Relaxed point defects in CaAuAl (Pnma)

Each is one defect in a periodic cell, named by the atoms that it adds and removes. Nearby atoms may have rearranged, and its site needn't be the most stable one. Unless it was free, the lattice is the bulk crystal's, which may come from another functional.

One Al vacancy (Al15Au16Ca16), relaxed in r2SCAN:
47
Lattice="-7.2865 0 7.7561 7.2865 -9.0212 0 14.573 -18.0424 15.5122" pbc="T T T"
Al 6.144 -10.212 3.326
Al 1.078 -3.406 4.43
Au 5.722 -7.894 4.628
Au -1.537 -3.404 4.786
Ca 3.549 -5.651 5.268
Ca -3.737 -1.115 5.268
Ca 7.239 -9.993 6.236
Ca -0.114 -5.68 6.375
Au 9.389 -12.425 6.857
Au 2.14 -7.894 6.891
Al 4.797 -7.894 7.207
Al -2.55 -3.359 7.223
Al 9.838 -14.671 8.253
Al 2.551 -10.137 8.253
Au 5.183 -10.137 8.605
Au -2.137 -5.611 8.626
Ca 7.367 -12.359 9.119
Ca 0.137 -7.894 9.377
Ca 10.998 -16.915 10.204
Ca 3.773 -12.366 10.247
Au 8.806 -14.527 10.681
Au 1.52 -10.282 10.681
Al 13.443 -19.169 11.128
Al 6.144 -14.596 11.082
Al 8.364 -12.381 12.186
Au 13.026 -16.915 12.493
Au 5.75 -12.383 12.542
Ca 10.796 -14.701 13.082
Ca 3.509 -10.107 13.082
Ca 7.239 -14.816 13.992
Ca 14.459 -19.128 14.131
Au 16.676 -21.404 14.613
Au 9.534 -16.915 14.944
Al 12.174 -16.915 15.001
Al 4.737 -12.428 14.979
Al 17.09 -23.594 16.059
Al 9.803 -19.257 16.059
Au 12.436 -19.198 16.382
Au 5.183 -14.671 16.361
Ca 14.653 -21.47 16.875
Ca 7.351 -16.915 16.982
Ca 18.319 -25.936 17.934
Ca 11.06 -21.464 18.003
Au 16.09 -23.667 18.515
Au 8.803 -19.184 18.515
Al 13.443 -23.682 18.884
Al 8.413 -16.915 19.93
